Relaxed structures from a DFT study of Al(CH3) adsorbed on Rh(211)

They can include metastable forms and reference structures, such as a clean host or a free molecule. Learned potentials proposed many of the starting structures, and made any amorphous part.

A slab (AlCH3Rh72), relaxed in rev-vdW-DF2 with the first 36 atoms held:
77
Lattice="10.4379 0 0 -2.0876 10.227 0 0 0 25" pbc="T T F"
Rh 9.394 0.852 6
Rh 7.307 2.557 6
Rh 5.219 4.261 6
Rh 3.131 5.966 6
Rh 1.044 7.67 6
Rh -1.044 9.375 6
Rh 3.479 0 6.778
Rh 1.392 1.704 6.778
Rh -0.696 3.409 6.778
Rh 7.654 5.114 6.778
Rh 5.567 6.818 6.778
Rh 3.479 8.523 6.778
Rh 5.915 0.852 7.556
Rh 3.827 2.557 7.556
Rh 1.74 4.261 7.556
Rh -0.348 5.966 7.556
Rh 8.002 7.67 7.556
Rh 5.915 9.375 7.556
Rh 0 0 8.334
Rh 8.35 1.704 8.334
Rh 6.263 3.409 8.334
Rh 4.175 5.114 8.334
Rh 2.088 6.818 8.334
Rh 0 8.523 8.334
Rh 2.436 0.852 9.112
Rh 0.348 2.557 9.112
Rh 8.698 4.261 9.112
Rh 6.611 5.966 9.112
Rh 4.523 7.67 9.112
Rh 2.436 9.375 9.112
Rh 6.959 0 9.89
Rh 4.871 1.704 9.89
Rh 2.783 3.409 9.89
Rh 0.696 5.114 9.89
Rh -1.392 6.818 9.89
Rh 6.959 8.523 9.89
Rh 7.3 2.54 10.642
Rh 3.116 5.955 10.642
Rh 9.383 0.837 10.657
Rh 5.208 4.247 10.657
Rh 1.031 7.656 10.657
Rh -1.054 9.363 10.652
Rh 1.371 1.681 11.399
Rh 9.721 3.385 11.395
Rh 7.631 5.087 11.403
Rh 5.546 6.789 11.403
Rh 3.46 8.497 11.395
Rh 1.373 10.202 11.399
Rh 5.915 0.855 12.179
Rh 3.822 2.551 12.18
Rh 1.742 4.261 12.179
Rh -0.352 5.961 12.178
Rh 8.004 7.672 12.172
Rh 5.911 9.37 12.178
Rh 8.347 1.699 13.035
Rh 6.283 3.396 13.048
Rh 4.158 5.131 13.048
Rh 2.083 6.814 13.035
Rh -0.004 8.519 13.041
Rh 8.348 10.223 13.041
Rh 2.426 0.841 13.7
Rh 0.325 2.541 13.696
Rh 8.704 4.252 13.704
Rh 6.608 5.962 13.725
Rh 4.513 7.674 13.704
Rh 2.425 9.35 13.696
Rh 4.83 1.66 14.421
Rh 2.748 3.36 14.421
Rh 0.665 5.066 14.417
Rh 9.015 6.776 14.415
Rh 6.924 8.483 14.415
Rh 4.831 10.187 14.417
Al 5.137 4.161 15.195
C 5.525 4.64 17.068
H 6.604 4.549 17.262
H 5.22 5.68 17.26
H 4.983 3.978 17.761

A slab (AlCH3Rh72), relaxed in rev-vdW-DF2 with the first 36 atoms held:
77
Lattice="10.4379 0 0 -2.0876 10.227 0 0 0 25" pbc="T T F"
Rh 9.394 0.852 6
Rh 7.307 2.557 6
Rh 5.219 4.261 6
Rh 3.131 5.966 6
Rh 1.044 7.67 6
Rh -1.044 9.375 6
Rh 3.479 0 6.778
Rh 1.392 1.704 6.778
Rh -0.696 3.409 6.778
Rh 7.654 5.114 6.778
Rh 5.567 6.818 6.778
Rh 3.479 8.523 6.778
Rh 5.915 0.852 7.556
Rh 3.827 2.557 7.556
Rh 1.74 4.261 7.556
Rh -0.348 5.966 7.556
Rh 8.002 7.67 7.556
Rh 5.915 9.375 7.556
Rh 0 0 8.334
Rh 8.35 1.704 8.334
Rh 6.263 3.409 8.334
Rh 4.175 5.114 8.334
Rh 2.088 6.818 8.334
Rh 0 8.523 8.334
Rh 2.436 0.852 9.112
Rh 0.348 2.557 9.112
Rh 8.698 4.261 9.112
Rh 6.611 5.966 9.112
Rh 4.523 7.67 9.112
Rh 2.436 9.375 9.112
Rh 6.959 0 9.89
Rh 4.871 1.704 9.89
Rh 2.783 3.409 9.89
Rh 0.696 5.114 9.89
Rh -1.392 6.818 9.89
Rh 6.959 8.523 9.89
Rh 9.386 0.842 10.645
Rh 7.289 2.55 10.629
Rh -1.046 9.356 10.629
Rh 5.204 4.251 10.655
Rh 3.124 5.956 10.654
Rh 1.037 7.653 10.655
Rh 1.361 1.69 11.426
Rh 9.734 3.376 11.426
Rh 7.638 5.088 11.397
Rh 5.548 6.795 11.403
Rh 3.461 8.5 11.403
Rh 1.37 10.206 11.397
Rh 5.917 0.852 12.18
Rh 3.821 2.557 12.173
Rh 1.722 4.24 12.19
Rh -0.346 5.96 12.173
Rh 8.002 7.672 12.18
Rh 5.912 9.371 12.19
Rh 8.309 1.741 12.982
Rh 6.252 3.415 13.029
Rh 4.168 5.113 13.042
Rh 2.088 6.811 13.042
Rh 0.008 8.513 13.029
Rh -2.044 10.194 12.982
Rh 2.453 0.848 13.7
Rh 8.691 4.277 13.701
Rh 6.6 5.947 13.696
Rh 4.519 7.665 13.712
Rh 2.419 9.361 13.696
Rh 0.307 2.506 13.949
Rh 4.847 1.664 14.417
Rh 2.778 3.375 14.419
Rh 0.664 5.101 14.419
Rh 9.011 6.787 14.418
Rh 6.939 8.482 14.443
Rh 4.835 10.199 14.443
Al 9.282 0.716 15.001
C 0.053 2.183 16.12
H 1.071 1.966 16.472
H -0.297 3.164 16.468
H 9.863 1.478 16.75

A slab (AlCH3Rh72), relaxed in rev-vdW-DF2 with the first 36 atoms held:
77
Lattice="10.4379 0 0 -2.0876 10.227 0 0 0 25" pbc="T T F"
Rh 9.394 0.852 6
Rh 7.307 2.557 6
Rh 5.219 4.261 6
Rh 3.131 5.966 6
Rh 1.044 7.67 6
Rh -1.044 9.375 6
Rh 3.479 0 6.778
Rh 1.392 1.704 6.778
Rh -0.696 3.409 6.778
Rh 7.654 5.114 6.778
Rh 5.567 6.818 6.778
Rh 3.479 8.523 6.778
Rh 5.915 0.852 7.556
Rh 3.827 2.557 7.556
Rh 1.74 4.261 7.556
Rh -0.348 5.966 7.556
Rh 8.002 7.67 7.556
Rh 5.915 9.375 7.556
Rh 0 0 8.334
Rh 8.35 1.704 8.334
Rh 6.263 3.409 8.334
Rh 4.175 5.114 8.334
Rh 2.088 6.818 8.334
Rh 0 8.523 8.334
Rh 2.436 0.852 9.112
Rh 0.348 2.557 9.112
Rh 8.698 4.261 9.112
Rh 6.611 5.966 9.112
Rh 4.523 7.67 9.112
Rh 2.436 9.375 9.112
Rh 6.959 0 9.89
Rh 4.871 1.704 9.89
Rh 2.783 3.409 9.89
Rh 0.696 5.114 9.89
Rh -1.392 6.818 9.89
Rh 6.959 8.523 9.89
Rh 1.042 7.654 10.645
Rh -1.059 9.37 10.645
Rh 9.383 0.838 10.661
Rh 7.299 2.549 10.654
Rh 5.212 4.253 10.654
Rh 3.119 5.952 10.661
Rh 1.373 1.676 11.402
Rh 9.725 3.383 11.398
Rh 7.635 5.09 11.398
Rh 5.545 6.796 11.398
Rh 3.455 8.499 11.402
Rh 1.373 10.205 11.411
Rh 5.911 0.858 12.174
Rh 3.833 2.554 12.175
Rh 1.74 4.255 12.177
Rh -0.352 5.957 12.176
Rh 7.995 7.665 12.176
Rh 5.909 9.374 12.177
Rh 8.346 1.703 13.042
Rh 4.174 5.109 13.042
Rh -0.022 8.495 12.966
Rh 10.427 0.004 13.054
Rh 6.259 3.404 13.053
Rh 2.094 6.808 13.054
Rh 2.417 0.855 13.749
Rh 0.339 2.552 13.701
Rh 8.69 4.254 13.7
Rh 6.605 5.957 13.7
Rh 4.52 7.661 13.701
Rh 2.441 9.358 13.749
Rh 4.841 1.668 14.424
Rh 2.746 3.37 14.416
Rh 0.663 5.078 14.419
Rh 9.03 6.798 14.418
Rh 6.93 8.483 14.418
Rh 4.841 10.183 14.416
Al 0.371 8.98 15.282
C 0.29 8.865 17.238
H 0.752 7.927 17.582
H -0.754 8.888 17.586
H 0.832 9.711 17.688
